Relaxed structures from a DFT study of BCl2 adsorbed on bare Cu(111)

They can include metastable forms and reference structures, such as a clean host or a free molecule. Learned potentials proposed many of the starting structures, and made any amorphous part.

A slab (BCl2Cu64), relaxed in r2SCAN+rVV10 with the first 32 atoms held:
67
Lattice="10.07 0 0 -5.035 8.7209 0 0 0 27" pbc="T T F"
Cu 0 1.454 5
Cu 2.518 1.454 5
Cu 5.035 1.454 5
Cu 7.553 1.454 5
Cu -1.259 3.634 5
Cu 1.259 3.634 5
Cu 3.776 3.634 5
Cu 6.294 3.634 5
Cu -2.518 5.814 5
Cu 0 5.814 5
Cu 2.518 5.814 5
Cu 5.035 5.814 5
Cu -3.776 7.994 5
Cu -1.259 7.994 5
Cu 1.259 7.994 5
Cu 3.776 7.994 5
Cu 1.259 0.727 7.056
Cu 3.776 0.727 7.056
Cu 6.294 0.727 7.056
Cu 8.811 0.727 7.056
Cu 0 2.907 7.056
Cu 2.518 2.907 7.056
Cu 5.035 2.907 7.056
Cu 7.553 2.907 7.056
Cu -1.259 5.087 7.056
Cu 1.259 5.087 7.056
Cu 3.776 5.087 7.056
Cu 6.294 5.087 7.056
Cu -2.518 7.267 7.056
Cu 0 7.267 7.056
Cu 2.518 7.267 7.056
Cu 5.035 7.267 7.056
Cu 2.498 0.011 9.121
Cu 4.994 0.016 9.098
Cu 7.503 0.017 9.105
Cu 10.034 0.025 9.091
Cu 1.219 2.2 9.091
Cu 3.74 2.2 9.095
Cu 6.261 2.2 9.094
Cu 8.776 2.201 9.09
Cu -0.04 4.395 9.105
Cu 2.477 4.389 9.114
Cu 5.002 4.379 9.1
Cu 7.519 4.378 9.094
Cu -1.293 6.568 9.098
Cu 1.232 6.556 9.08
Cu 3.731 6.561 9.114
Cu 6.258 6.562 9.095
Cu -0.051 1.482 11.13
Cu 2.468 1.488 11.12
Cu 4.996 1.494 11.113
Cu 7.506 1.48 11.127
Cu 1.205 3.648 11.117
Cu -1.305 3.661 11.127
Cu 3.737 3.653 11.126
Cu 6.253 3.657 11.135
Cu -2.573 5.827 11.113
Cu 4.998 5.838 11.126
Cu -0.048 5.852 11.149
Cu -3.831 8.02 11.12
Cu 1.201 8.017 11.149
Cu 3.737 8.033 11.117
Cu 2.49 5.83 11.174
Cu -1.31 8.024 11.204
B 0.405 7.033 12.82
Cl 1.722 6.282 13.818
Cl -0.882 7.77 13.852

A slab (BCl2Cu64), relaxed in r2SCAN+rVV10 with the first 32 atoms held:
67
Lattice="10.07 0 0 -5.035 8.7209 0 0 0 27" pbc="T T F"
Cu 0 1.454 5
Cu 2.518 1.454 5
Cu 5.035 1.454 5
Cu 7.553 1.454 5
Cu -1.259 3.634 5
Cu 1.259 3.634 5
Cu 3.776 3.634 5
Cu 6.294 3.634 5
Cu -2.518 5.814 5
Cu 0 5.814 5
Cu 2.518 5.814 5
Cu 5.035 5.814 5
Cu -3.776 7.994 5
Cu -1.259 7.994 5
Cu 1.259 7.994 5
Cu 3.776 7.994 5
Cu 1.259 0.727 7.056
Cu 3.776 0.727 7.056
Cu 6.294 0.727 7.056
Cu 8.811 0.727 7.056
Cu 0 2.907 7.056
Cu 2.518 2.907 7.056
Cu 5.035 2.907 7.056
Cu 7.553 2.907 7.056
Cu -1.259 5.087 7.056
Cu 1.259 5.087 7.056
Cu 3.776 5.087 7.056
Cu 6.294 5.087 7.056
Cu -2.518 7.267 7.056
Cu 0 7.267 7.056
Cu 2.518 7.267 7.056
Cu 5.035 7.267 7.056
Cu 2.48 0.018 9.091
Cu 5.001 0.02 9.095
Cu 7.517 0.017 9.09
Cu 10.032 0.03 9.106
Cu 1.214 2.203 9.109
Cu 3.741 2.2 9.096
Cu 6.26 2.2 9.097
Cu 8.78 2.203 9.112
Cu -0.035 4.385 9.073
Cu 2.477 4.378 9.099
Cu 4.998 4.381 9.098
Cu 7.522 4.376 9.098
Cu -1.284 6.549 9.118
Cu 1.213 6.549 9.119
Cu 3.74 6.56 9.091
Cu 6.258 6.559 9.093
Cu 2.483 1.474 11.117
Cu 4.988 1.478 11.132
Cu 7.492 1.468 11.117
Cu 1.207 3.684 11.148
Cu 3.728 3.656 11.126
Cu 6.25 3.657 11.124
Cu -2.59 5.842 11.128
Cu 2.498 5.843 11.126
Cu 4.988 5.837 11.13
Cu -3.82 8.014 11.122
Cu -1.306 8.022 11.117
Cu 1.211 8.021 11.12
Cu 3.724 8.014 11.123
Cu -0.047 1.45 11.163
Cu -1.302 3.68 11.152
Cu -0.047 5.827 11.204
B -0.054 4.04 12.811
Cl -0.086 2.502 13.777
Cl -0.015 5.498 13.868

A slab (BCl2Cu64), relaxed in r2SCAN+rVV10 with the first 32 atoms held:
67
Lattice="10.07 0 0 -5.035 8.7209 0 0 0 27" pbc="T T F"
Cu 0 1.454 5
Cu 2.518 1.454 5
Cu 5.035 1.454 5
Cu 7.553 1.454 5
Cu -1.259 3.634 5
Cu 1.259 3.634 5
Cu 3.776 3.634 5
Cu 6.294 3.634 5
Cu -2.518 5.814 5
Cu 0 5.814 5
Cu 2.518 5.814 5
Cu 5.035 5.814 5
Cu -3.776 7.994 5
Cu -1.259 7.994 5
Cu 1.259 7.994 5
Cu 3.776 7.994 5
Cu 1.259 0.727 7.056
Cu 3.776 0.727 7.056
Cu 6.294 0.727 7.056
Cu 8.811 0.727 7.056
Cu 0 2.907 7.056
Cu 2.518 2.907 7.056
Cu 5.035 2.907 7.056
Cu 7.553 2.907 7.056
Cu -1.259 5.087 7.056
Cu 1.259 5.087 7.056
Cu 3.776 5.087 7.056
Cu 6.294 5.087 7.056
Cu -2.518 7.267 7.056
Cu 0 7.267 7.056
Cu 2.518 7.267 7.056
Cu 5.035 7.267 7.056
Cu 2.481 0.02 9.098
Cu 4.999 0.017 9.096
Cu 7.52 0.022 9.093
Cu 10.037 0.018 9.089
Cu 1.221 2.21 9.105
Cu 3.74 2.198 9.095
Cu 6.257 2.197 9.097
Cu 8.78 2.21 9.116
Cu -0.044 4.375 9.078
Cu 2.481 4.387 9.099
Cu 5.001 4.381 9.093
Cu 7.528 4.377 9.115
Cu -1.283 6.553 9.102
Cu 1.229 6.558 9.102
Cu 3.728 6.554 9.114
Cu 6.259 6.562 9.092
Cu -0.041 1.458 11.122
Cu 2.47 1.483 11.127
Cu 4.987 1.477 11.132
Cu 7.501 1.474 11.126
Cu 3.741 3.648 11.117
Cu 1.203 3.667 11.145
Cu 6.24 3.656 11.123
Cu 4.997 5.839 11.12
Cu -2.573 5.854 11.121
Cu -3.82 8.021 11.131
Cu -1.301 8.015 11.125
Cu 1.213 8.037 11.118
Cu 3.733 8.026 11.123
Cu -1.319 3.651 11.183
Cu -0.037 5.829 11.152
Cu 2.49 5.849 11.181
B 0.579 4.736 12.831
Cl -0.718 3.955 13.821
Cl 1.857 5.502 13.849

A slab (BCl2Cu64), relaxed in r2SCAN+rVV10 with the first 32 atoms held:
67
Lattice="10.07 0 0 -5.035 8.7209 0 0 0 27" pbc="T T F"
Cu 0 1.454 5
Cu 2.518 1.454 5
Cu 5.035 1.454 5
Cu 7.553 1.454 5
Cu -1.259 3.634 5
Cu 1.259 3.634 5
Cu 3.776 3.634 5
Cu 6.294 3.634 5
Cu -2.518 5.814 5
Cu 0 5.814 5
Cu 2.518 5.814 5
Cu 5.035 5.814 5
Cu -3.776 7.994 5
Cu -1.259 7.994 5
Cu 1.259 7.994 5
Cu 3.776 7.994 5
Cu 1.259 0.727 7.056
Cu 3.776 0.727 7.056
Cu 6.294 0.727 7.056
Cu 8.811 0.727 7.056
Cu 0 2.907 7.056
Cu 2.518 2.907 7.056
Cu 5.035 2.907 7.056
Cu 7.553 2.907 7.056
Cu -1.259 5.087 7.056
Cu 1.259 5.087 7.056
Cu 3.776 5.087 7.056
Cu 6.294 5.087 7.056
Cu -2.518 7.267 7.056
Cu 0 7.267 7.056
Cu 2.518 7.267 7.056
Cu 5.035 7.267 7.056
Cu 2.481 0.018 9.091
Cu 5.002 0.02 9.095
Cu 7.518 0.017 9.09
Cu 10.033 0.031 9.107
Cu 1.215 2.203 9.109
Cu 3.743 2.2 9.096
Cu 6.261 2.2 9.097
Cu 8.781 2.203 9.113
Cu -0.034 4.385 9.071
Cu 2.479 4.379 9.098
Cu 4.999 4.381 9.097
Cu 7.523 4.376 9.098
Cu -1.283 6.549 9.118
Cu 1.215 6.55 9.119
Cu 3.741 6.56 9.091
Cu 6.259 6.559 9.093
Cu 2.486 1.473 11.116
Cu 4.99 1.478 11.133
Cu 7.492 1.468 11.116
Cu 1.211 3.686 11.143
Cu 3.73 3.656 11.126
Cu 6.252 3.657 11.123
Cu -2.588 5.842 11.129
Cu 2.499 5.844 11.126
Cu 4.99 5.837 11.13
Cu -3.818 8.013 11.122
Cu -1.304 8.021 11.118
Cu 1.212 8.021 11.121
Cu 3.725 8.014 11.124
Cu -0.046 1.45 11.168
Cu -1.3 3.683 11.15
Cu -0.045 5.826 11.204
B -0.041 4.031 12.807
Cl -0.091 2.472 13.747
Cl 0.013 5.468 13.889

A slab (BCl2Cu64), relaxed in rev-vdW-DF2 with the first 32 atoms held:
67
Lattice="10.204 0 0 -5.102 8.8369 0 0 0 27.3591" pbc="T T F"
Cu 0 1.473 5.066
Cu 2.551 1.473 5.066
Cu 5.102 1.473 5.066
Cu 7.653 1.473 5.066
Cu -1.276 3.682 5.066
Cu 1.276 3.682 5.066
Cu 3.826 3.682 5.066
Cu 6.378 3.682 5.066
Cu -2.551 5.891 5.066
Cu 0 5.891 5.066
Cu 2.551 5.891 5.066
Cu 5.102 5.891 5.066
Cu -3.826 8.1 5.066
Cu -1.276 8.1 5.066
Cu 1.276 8.1 5.066
Cu 3.826 8.1 5.066
Cu 1.276 0.737 7.15
Cu 3.826 0.737 7.15
Cu 6.378 0.737 7.15
Cu 8.928 0.737 7.15
Cu 0 2.946 7.15
Cu 2.551 2.946 7.15
Cu 5.102 2.946 7.15
Cu 7.653 2.946 7.15
Cu -1.276 5.155 7.15
Cu 1.276 5.155 7.15
Cu 3.826 5.155 7.15
Cu 6.378 5.155 7.15
Cu -2.551 7.364 7.15
Cu 0 7.364 7.15
Cu 2.552 7.364 7.15
Cu 5.102 7.364 7.15
Cu 2.518 0.019 9.217
Cu 5.069 0.016 9.214
Cu 7.623 0.02 9.211
Cu 10.174 0.018 9.207
Cu 1.24 2.241 9.228
Cu 3.792 2.225 9.214
Cu 6.343 2.225 9.215
Cu 8.899 2.235 9.23
Cu -0.039 4.433 9.198
Cu 2.514 4.442 9.22
Cu 5.07 4.438 9.21
Cu 7.629 4.435 9.229
Cu -1.294 6.637 9.224
Cu 1.246 6.643 9.223
Cu 3.782 6.641 9.228
Cu 6.347 6.649 9.209
Cu -0.037 1.477 11.269
Cu 2.507 1.503 11.276
Cu 5.058 1.494 11.281
Cu 7.607 1.491 11.275
Cu -1.336 3.695 11.308
Cu 1.218 3.717 11.312
Cu 3.796 3.695 11.263
Cu 6.329 3.702 11.27
Cu -2.601 5.928 11.269
Cu -0.031 5.901 11.318
Cu 2.536 5.929 11.313
Cu 5.071 5.915 11.267
Cu -3.864 8.126 11.279
Cu -1.311 8.117 11.274
Cu 1.234 8.141 11.264
Cu 3.79 8.132 11.27
B 0.582 4.796 13.01
Cl -0.706 4.037 14.025
Cl 1.883 5.562 14.007

A slab (BCl2Cu64), relaxed in vdW-DF2 with the first 32 atoms held:
67
Lattice="10.6168 0 0 -5.3084 9.1944 0 0 0 28.4661" pbc="T T F"
Cu 0 1.533 5.271
Cu 2.655 1.533 5.271
Cu 5.308 1.533 5.271
Cu 7.963 1.533 5.271
Cu -1.327 3.831 5.271
Cu 1.327 3.831 5.271
Cu 3.981 3.831 5.271
Cu 6.636 3.831 5.271
Cu -2.655 6.13 5.271
Cu 0 6.13 5.271
Cu 2.655 6.13 5.271
Cu 5.308 6.13 5.271
Cu -3.981 8.428 5.271
Cu -1.327 8.428 5.271
Cu 1.327 8.428 5.271
Cu 3.981 8.428 5.271
Cu 1.327 0.766 7.439
Cu 3.981 0.766 7.439
Cu 6.636 0.766 7.439
Cu 9.289 0.766 7.439
Cu 0 3.065 7.439
Cu 2.655 3.065 7.439
Cu 5.308 3.065 7.439
Cu 7.963 3.065 7.439
Cu -1.327 5.363 7.439
Cu 1.327 5.363 7.439
Cu 3.981 5.363 7.439
Cu 6.636 5.363 7.439
Cu -2.655 7.662 7.439
Cu 0 7.662 7.439
Cu 2.655 7.662 7.439
Cu 5.308 7.662 7.439
Cu 2.636 0.017 9.591
Cu 5.284 0.009 9.585
Cu 7.943 0.012 9.58
Cu 10.604 0.016 9.574
Cu 1.3 2.346 9.624
Cu 3.954 2.308 9.585
Cu 6.607 2.306 9.584
Cu 9.271 2.309 9.589
Cu -0.027 4.607 9.581
Cu 2.616 4.612 9.601
Cu 5.282 4.613 9.578
Cu 7.941 4.612 9.587
Cu -1.318 6.889 9.618
Cu 1.299 6.898 9.602
Cu 3.957 6.909 9.581
Cu 6.622 6.917 9.576
Cu -0.021 1.53 11.728
Cu 5.272 1.541 11.745
Cu 7.922 1.529 11.737
Cu 2.621 1.566 11.745
Cu -1.42 3.807 11.706
Cu 3.965 3.836 11.72
Cu 6.59 3.839 11.732
Cu 5.308 6.149 11.726
Cu -2.687 6.153 11.727
Cu 2.704 6.186 11.717
Cu -3.992 8.448 11.741
Cu -1.337 8.424 11.742
Cu 1.3 8.456 11.721
Cu 3.973 8.462 11.73
Cu 1.265 3.886 11.875
Cu 0.008 6.103 11.883
B 0.647 4.988 13.66
Cl -0.655 4.239 14.67
Cl 1.96 5.745 14.655

The free adsorbate (BCl2, net moment 1 μB), relaxed in rev-vdW-DF2:
3
BCl2
B 0.191 0.471 0.147
Cl -1.371 0.026 0.74
Cl 1.18 -0.497 -0.887

The free adsorbate (BCl2, net moment 1 μB), relaxed in vdW-DF2:
3
BCl2
B 0.189 0.468 0.146
Cl -1.382 0.03 0.748
Cl 1.192 -0.498 -0.894
